Relaxed surfaces of Ni2Mo3O8 (P63mc)

Miller indices refer to the conventional cell with roughly a = 5.7 Å, c = 9.7 Å. A slab's termination, or an adsorbate's site, needn't be the most stable one. Unless it was free, the lattice is the bulk crystal's, which may come from another functional.

A (0001) slab (24 Mo, 16 Ni and 64 O atoms), relaxed in r2SCAN with the first 52 atoms held:
104
Lattice="5.7231 0 0 0 9.9242 0 0 0 33.788" pbc="T T F"
Ni 2.862 1.638 12.244
Ni 0 6.6 12.244
O 2.862 4.95 12.835
O 0 9.912 12.835
O 1.34 2.524 13.077
O 4.383 2.524 13.077
O 0 4.842 13.079
O 1.522 7.486 13.077
O 4.201 7.486 13.077
O 2.862 9.804 13.079
Mo 0 1.431 14.242
Mo 1.612 4.227 14.243
Mo 4.111 4.227 14.243
Mo 2.862 6.393 14.242
Mo 1.25 9.189 14.243
Mo 4.473 9.189 14.243
O 0 3.289 15.255
O 2.862 8.251 15.255
O 1.457 0.83 15.396
O 4.266 0.83 15.396
O 2.862 3.271 15.4
O 1.404 5.792 15.396
O 4.319 5.792 15.396
O 0 8.233 15.4
Ni 2.862 1.657 16.59
Ni 0 6.619 16.59
Ni 0 3.324 17.198
Ni 2.862 8.287 17.198
O 0 0.012 17.789
O 2.862 4.974 17.789
O 2.862 0.12 18.033
O 1.522 2.438 18.031
O 4.201 2.438 18.031
O 0 5.082 18.033
O 1.34 7.4 18.031
O 4.383 7.4 18.031
Mo 1.25 0.736 19.197
Mo 4.473 0.736 19.197
Mo 2.862 3.531 19.196
Mo 1.612 5.698 19.197
Mo 4.111 5.698 19.197
Mo 0 8.493 19.196
O 2.862 1.673 20.209
O 0 6.636 20.209
O 1.404 4.132 20.35
O 4.319 4.132 20.35
O 1.457 9.094 20.35
O 4.266 9.094 20.35
O 0 1.691 20.354
O 2.862 6.653 20.354
Ni 0 3.305 21.544
Ni 2.862 8.267 21.544
Ni 0 3.34 7.549
Ni 2.862 8.302 7.549
O 0 0.006 7.868
O 2.862 4.968 7.868
O 2.862 0.098 8.216
O 1.485 2.467 8.223
O 4.238 2.467 8.223
O 0 5.06 8.216
O 1.377 7.429 8.223
O 4.347 7.429 8.223
Mo 1.26 0.756 9.283
Mo 4.463 0.756 9.283
Mo 2.862 3.519 9.279
Mo 1.602 5.718 9.283
Mo 4.121 5.718 9.283
Mo 0 8.481 9.279
O 2.862 1.684 10.316
O 0 6.646 10.316
O 0 1.679 10.47
O 1.423 4.151 10.455
O 4.3 4.151 10.455
O 2.862 6.641 10.47
O 1.438 9.113 10.455
O 4.285 9.113 10.455
Ni 0 3.314 11.61
Ni 2.862 8.276 11.61
Ni 2.862 1.624 22.128
Ni 0 6.587 22.128
O 2.862 4.937 22.747
O 0 9.899 22.747
O 1.364 2.498 23.006
O 4.359 2.498 23.006
O 0 4.858 23.002
O 1.497 7.46 23.006
O 4.226 7.46 23.006
O 2.862 9.82 23.002
Mo 0 1.44 24.147
Mo 1.601 4.205 24.148
Mo 4.122 4.205 24.148
Mo 2.862 6.402 24.147
Mo 1.26 9.167 24.148
Mo 4.463 9.167 24.148
O 0 3.28 25.101
O 2.862 8.242 25.101
O 1.413 0.79 25.357
O 4.31 0.79 25.357
O 2.862 3.342 25.396
O 1.449 5.752 25.357
O 4.275 5.752 25.357
O 0 8.304 25.396
Ni 2.862 1.647 26.096
Ni 0 6.609 26.096

A (10-10) slab (24 Mo, 16 Ni and 64 O atoms), relaxed in r2SCAN:
104
Lattice="5.7231 0 0 0 9.9083 0 0 0 34.3427" pbc="T T F"
O 1.537 0.393 7.595
O 4.208 0.394 7.595
O 0.01 2.816 8.031
O 2.871 2.999 7.996
Ni 0.01 9.295 8.257
Ni 0.018 4.535 8.434
Mo 2.873 8.968 8.389
O 1.287 7.943 8.846
O 4.459 7.937 8.838
Mo 1.628 1.865 8.927
Mo 4.116 1.865 8.927
O 2.873 5.586 9.606
O 0.01 0.757 9.735
O 2.873 0.444 9.818
O 0.012 5.681 9.811
Mo 1.678 6.871 10.405
Mo 4.067 6.87 10.402
O 1.415 3.095 10.527
O 4.329 3.095 10.526
Mo 2.872 1.981 11.147
O 0.01 7.896 11.322
Ni 0.01 4.284 11.363
O 2.872 8.111 11.409
Ni 0.011 9.843 11.482
O 1.367 5.787 12.109
O 4.377 5.788 12.109
O 1.541 0.826 12.283
O 4.203 0.826 12.283
O 2.872 3.02 12.977
O 0.01 3.155 12.992
Ni 2.872 4.957 13.019
Ni 2.872 9.287 13.021
Mo 0.01 6.948 13.204
O 1.456 8.108 13.817
O 4.287 8.108 13.818
Mo 1.261 2.003 13.951
Mo 4.482 2.002 13.951
O 2.872 0.847 14.582
O 0.01 0.6 14.681
O 0.01 5.544 14.656
O 2.872 5.789 14.77
Mo 1.259 6.953 15.378
Mo 4.485 6.953 15.379
O 1.467 3.164 15.516
O 4.277 3.164 15.516
Mo 0.01 2.011 16.119
Ni 2.872 0.008 16.334
Ni 2.872 4.351 16.334
O 2.872 7.971 16.308
O 0.01 8.11 16.336
O 1.534 5.798 17.086
O 4.21 5.798 17.086
O 1.348 0.844 17.209
O 4.395 0.844 17.209
O 0.01 3.016 17.987
O 2.872 3.155 17.959
Ni 0.01 4.962 17.962
Ni 0.01 9.305 17.962
Mo 2.872 6.965 18.176
O 1.415 8.118 18.779
O 4.328 8.118 18.779
Mo 1.623 1.999 18.917
Mo 4.12 1.999 18.917
O 0.01 0.835 19.525
O 2.872 0.59 19.639
O 2.872 5.554 19.614
O 0.01 5.801 19.714
Mo 1.621 6.956 20.344
Mo 4.123 6.956 20.344
O 1.426 3.154 20.478
O 4.318 3.154 20.478
Mo 2.872 1.994 21.091
Ni 0.009 0.003 21.276
Ni 0.01 4.333 21.274
O 0.01 7.973 21.318
O 2.872 8.108 21.303
O 1.341 5.78 22.013
O 4.403 5.779 22.013
O 1.515 0.833 22.186
O 4.228 0.833 22.187
Ni 2.872 4.889 22.813
O 0.01 3.157 22.886
Ni 2.872 9.237 22.932
O 2.872 2.941 22.973
Mo 0.01 6.935 23.148
O 1.467 8.049 23.769
O 4.276 8.049 23.769
Mo 1.204 1.916 23.891
Mo 4.538 1.916 23.893
O 2.87 0.727 24.484
O 0.01 5.398 24.478
O 2.872 5.71 24.56
O 0.009 0.631 24.689
O 1.596 2.988 25.449
Mo 1.254 6.818 25.368
Mo 4.489 6.819 25.368
O 4.147 2.983 25.457
Mo 0.009 4.013 25.906
Ni 2.867 9.488 25.861
Ni 2.872 4.34 26.039
O 2.872 7.77 26.264
O 0.011 7.952 26.299
O 1.345 5.347 26.7
O 4.398 5.348 26.701

A (10-12) slab (24 Mo, 16 Ni and 64 O atoms), relaxed in r2SCAN with the first 40 atoms held:
104
Lattice="5.7231 0 0 0 14.0237 0 0 0 28.7189" pbc="T T F"
Mo 1.612 5.405 11.884
Mo 4.111 5.405 11.884
O 0 6.784 11.937
O 2.862 6.899 12.027
Ni 0 2.313 12.146
O 1.457 13.298 12.633
O 4.266 13.298 12.633
Ni 2.862 0.703 12.894
Mo 1.25 11.376 12.923
Mo 4.473 11.376 12.923
Ni 0 8.131 13.338
O 1.522 9.347 13.301
O 4.201 9.347 13.301
O 1.522 2.275 13.362
O 4.201 2.275 13.362
Mo 2.862 3.871 13.414
O 1.404 5.111 13.806
O 4.319 5.111 13.806
O 2.862 11.427 14.302
O 0 11.517 14.417
O 0 0.387 14.905
O 2.862 7.382 14.922
Mo 2.862 9.397 14.897
O 2.862 0.636 15.001
Ni 0 5.37 15.235
O 0 7.478 15.171
Mo 1.25 1.893 15.39
Mo 4.473 1.893 15.39
O 2.862 3.272 15.443
O 0 3.387 15.533
Ni 2.862 12.825 15.652
O 1.404 9.787 16.139
O 4.319 9.787 16.139
Mo 1.612 7.864 16.429
Mo 4.111 7.864 16.429
Ni 0 11.215 16.4
O 1.34 5.836 16.807
O 4.383 5.836 16.807
O 1.34 12.787 16.868
O 4.383 12.787 16.868
O 2.862 4.327 7.317
O 2.862 0.558 7.811
O 0 7.48 7.857
O 2.862 7.773 7.931
Mo 2.862 2.594 8.03
O 0 0.311 8.233
O 0 10.391 8.243
Ni 2.862 5.786 8.449
Mo 1.313 8.905 8.503
Mo 4.41 8.905 8.503
O 2.862 10.222 8.485
Ni 0 12.376 8.453
O 1.322 2.826 9.121
O 4.401 2.826 9.121
Mo 1.599 0.857 9.392
Mo 4.124 0.857 9.392
Ni 0 4.22 9.52
O 1.36 5.791 9.803
O 4.363 5.791 9.803
Ni 2.862 11.574 9.829
O 1.38 12.81 9.818
O 4.343 12.81 9.818
Mo 0 7.316 9.888
O 1.448 8.664 10.343
O 4.275 8.664 10.343
O 0 0.901 10.811
O 2.862 0.976 10.892
O 2.862 3.898 11.398
O 0 10.895 11.409
Mo 0 12.909 11.405
O 0 4.155 11.516
O 2.862 10.972 11.673
Ni 2.862 8.896 11.786
Ni 2.862 4.634 16.848
Mo 0 0.342 16.918
O 1.462 1.579 17.304
O 4.261 1.579 17.304
O 0 7.946 17.843
O 2.862 7.965 17.903
O 0 3.863 18.33
O 2.862 10.81 18.327
Mo 0 5.892 18.438
O 0 11.079 18.434
O 2.862 3.955 18.646
Ni 2.862 1.816 18.764
Mo 1.617 12.343 18.903
Mo 4.106 12.343 18.903
O 0 13.749 18.989
O 2.862 13.835 19.116
Ni 0 9.279 19.329
O 1.458 6.191 19.668
O 4.265 6.191 19.668
Ni 2.862 7.599 19.809
Mo 1.205 4.184 19.885
Mo 4.519 4.184 19.885
Ni 0 1.162 20.207
O 1.472 2.296 20.153
O 4.251 2.296 20.153
Mo 2.862 10.55 20.248
O 1.625 9.087 20.268
O 4.098 9.087 20.268
O 1.439 11.841 20.711
O 4.284 11.841 20.711
O 0 4.372 21.352

A (11-24) slab (36 Mo, 24 Ni and 96 O atoms, net moment 4.3 μB), relaxed in r2SCAN with the first 70 atoms held:
156
Lattice="9.9242 0 0 0 15.1391 0 0 0 26.8338" pbc="T T F"
Mo 0.736 0.737 11.045
O 4.974 2.877 11.036
O 3.289 6.699 10.992
Mo 9.189 8.307 11.045
O 4.95 10.447 11.036
O 6.636 14.269 10.992
O 0.12 2.717 11.22
O 9.804 10.287 11.22
Mo 5.698 1.011 11.282
Mo 4.227 8.581 11.282
O 4.132 0.099 12.018
Ni 6.619 5.826 12.001
O 5.792 7.669 12.018
Ni 3.305 13.395 12.001
O 9.094 0.14 12.052
Mo 3.531 1.956 12.099
O 2.438 3.732 12.095
O 0.83 7.709 12.052
Mo 6.393 9.526 12.099
O 7.486 11.301 12.095
O 7.4 3.869 12.214
O 2.524 11.439 12.214
Ni 3.324 5.427 12.462
Ni 6.6 12.997 12.462
O 1.673 1.293 12.865
Mo 5.698 2.901 12.918
O 0.012 5.041 12.909
O 8.251 8.863 12.865
Mo 4.227 10.47 12.918
O 9.912 12.61 12.909
O 6.653 1.199 12.975
O 3.271 8.768 12.975
O 5.082 4.881 13.093
O 4.842 12.45 13.093
Mo 0.736 3.175 13.155
Mo 9.189 10.744 13.155
Ni 8.267 0.42 13.874
O 4.132 2.303 13.925
O 9.094 2.263 13.89
Ni 1.657 7.989 13.874
O 0.83 9.833 13.89
O 5.792 9.873 13.925
Mo 8.493 4.12 13.972
O 7.4 5.895 13.968
Mo 1.431 11.69 13.972
O 2.524 13.465 13.968
O 2.438 6.033 14.087
O 7.486 13.602 14.087
Ni 1.638 0.021 14.334
Ni 8.287 7.591 14.334
O 6.636 3.457 14.738
O 3.289 11.027 14.738
O 1.691 3.362 14.848
Mo 0.736 5.064 14.791
O 4.974 7.204 14.781
O 8.233 10.932 14.848
Mo 9.189 12.634 14.791
O 4.95 14.774 14.781
Mo 5.698 5.338 15.028
O 0.12 7.044 14.966
Mo 4.227 12.908 15.028
O 9.804 14.614 14.966
Ni 3.305 2.583 15.747
Ni 6.619 10.153 15.747
O 7.486 0.489 15.841
O 4.132 4.427 15.763
O 9.094 4.467 15.798
O 2.438 8.059 15.841
O 0.83 12.036 15.798
O 5.792 11.996 15.763
O 4.95 5.799 7.233
O 4.974 13.369 7.233
Mo 4.309 4.007 7.858
Mo 5.615 11.577 7.858
O 6.088 3.212 8.01
O 3.837 10.781 8.01
O 7.527 6.787 8.188
O 2.397 14.356 8.188
Ni 6.644 1.429 8.443
Ni 3.28 8.999 8.443
Mo 6.432 5.144 8.506
O 2.522 7.172 8.504
Mo 3.492 12.714 8.506
O 7.402 14.741 8.504
Ni 3.238 0.952 8.798
Ni 6.686 8.521 8.798
O 0.079 0.681 9.126
Mo 4.16 6.155 9.14
O 9.846 8.25 9.126
Mo 5.764 13.724 9.14
O 3.106 4.413 9.244
O 8.226 4.562 9.188
O 6.818 11.983 9.244
O 1.698 12.131 9.188
O 5.038 0.538 9.315
O 4.887 8.107 9.315
Mo 9.078 6.39 9.467
Mo 0.846 13.96 9.467
O 0.762 5.471 10.033
O 9.162 13.041 10.033
O 5.779 5.502 10.218
Mo 1.415 7.35 10.184
O 4.145 13.072 10.218
Mo 8.509 14.919 10.184
O 7.443 1.573 10.286
O 2.421 1.761 10.324
Ni 1.646 3.685 10.263
O 2.481 9.143 10.286
O 7.503 9.331 10.324
Ni 8.278 11.255 10.263
Ni 8.299 3.289 10.588
Ni 1.625 10.859 10.588
O 8.207 6.587 11.123
O 1.717 14.157 11.123
Mo 3.537 6.266 15.847
Mo 6.388 13.836 15.847
O 2.474 0.654 16.014
O 7.45 8.224 16.014
Ni 6.516 2.184 16.259
Ni 3.408 9.754 16.259
O 4.803 1.589 16.605
O 5.121 9.159 16.605
O 0.12 1.768 16.722
O 1.659 5.6 16.653
O 6.676 5.597 16.705
Mo 5.6 7.284 16.674
O 9.804 9.338 16.722
O 3.249 13.167 16.705
O 8.265 13.17 16.653
Mo 4.325 14.854 16.674
Mo 0.849 7.552 16.937
Mo 9.075 15.122 16.937
Ni 8.35 4.965 17.519
Ni 1.575 12.535 17.519
O 2.475 2.778 17.624
O 4.116 6.6 17.648
O 9.08 6.886 17.624
O 7.449 10.347 17.624
O 5.808 14.169 17.648
O 0.845 14.455 17.624
O 7.543 3.02 17.734
O 2.381 10.589 17.734
Mo 1.913 1.034 17.916
Mo 8.011 8.604 17.916
Ni 1.524 4.341 18.052
Ni 8.4 11.911 18.052
Mo 9.003 2.097 18.264
Mo 0.921 9.666 18.264
O 3.31 0.222 18.562
O 8.254 0.323 18.622
O 9.736 3.977 18.556
O 6.614 7.792 18.562
O 1.67 7.893 18.622
O 0.188 11.547 18.556
O 0.742 1.521 19.247
O 9.182 9.091 19.247
